Relaxed structures from a DFT study of the recoil ejection of F from the surface of Si0.5Ge0.5(100)-(2×1), with one H on each dimer atom, then modified (H replaced by F: 3.3 per nm²)

They can include metastable forms, forms that only their symmetry keeps from distorting, and reference structures, such as a clean host or a free molecule. Many lattices were held, and may come from another functional. Learned potentials proposed many of the starting structures, and made any amorphous part.

A slab (4 F, 28 Ge, 20 H and 28 Si atoms), relaxed in r2SCAN with the first 32 atoms held:
80
Lattice="11.0667 0 0 0 11.0667 0 0 0 24.6" pbc="T T F"
H 3.598 0.842 2.015
H 9.121 0.841 2.006
H 4.704 1.916 2.021
H 10.257 1.954 2.036
H 0.807 3.582 2.037
H 6.372 3.599 2.017
H 1.93 4.685 2.029
H 7.483 4.721 2.046
H 9.133 6.326 2.044
H 3.584 6.371 2
H 4.724 7.489 2.036
H 10.237 7.505 2.044
H 0.831 9.102 2.049
H 6.342 9.119 2.042
H 1.928 10.234 2.017
H 7.467 10.225 2.018
Ge 2.767 0 2.959
Ge 8.3 0 2.959
Si 0 2.767 2.959
Ge 5.533 2.767 2.959
Ge 2.767 5.533 2.959
Si 8.3 5.533 2.959
Si 0 8.3 2.959
Si 5.533 8.3 2.959
Si 1.383 1.383 4.343
Ge 6.917 1.383 4.343
Si 4.15 4.15 4.343
Ge 9.683 4.15 4.343
Si 1.383 6.917 4.343
Si 6.917 6.917 4.343
Ge 4.15 9.683 4.343
Ge 9.683 9.683 4.343
Si 2.719 2.811 5.669
Si 0.053 5.515 5.701
Ge 5.538 5.529 5.723
Ge 2.755 8.277 5.744
Si 8.257 8.3 5.684
Si 5.546 11.05 5.718
Ge 0.003 0.043 5.765
Ge 8.336 2.739 5.789
Ge 4.11 1.391 6.991
Ge 9.664 6.902 6.991
Si 1.363 4.126 7.128
Si 6.94 4.16 7.07
Si 1.404 9.702 7.068
Si 9.719 1.397 7.229
Ge 4.165 6.914 7.22
Ge 6.906 9.665 7.167
Ge 5.536 2.775 8.387
Si 8.279 5.544 8.372
Ge 11.055 8.325 8.382
Si 2.77 11.058 8.373
Si 0.038 2.763 8.571
Ge 2.727 5.486 8.61
Si 5.537 8.303 8.638
Ge 8.341 11.06 8.635
Si 1.454 1.301 9.823
Si 6.985 6.851 9.849
Si 4.088 9.761 9.841
Ge 9.639 4.224 9.863
Ge 1.307 6.983 9.946
Si 9.766 9.614 9.929
Ge 6.842 1.43 9.957
Ge 4.21 4.082 9.97
Si 4.983 0.454 11.105
Si 6.074 5.077 11.111
Si 10.521 6.057 11.13
Ge 8.786 7.79 11.143
Ge 2.279 8.876 11.145
Si 0.519 10.591 11.055
Ge 3.244 2.18 11.168
Ge 7.787 3.318 11.187
H 2.826 2.514 12.612
H 8.188 2.986 12.637
F 5.729 5.539 12.624
H 8.37 8.149 12.58
H 2.667 8.54 12.598
F 0.17 11.065 12.562
F 5.337 11.058 12.615
F 10.868 5.638 12.653
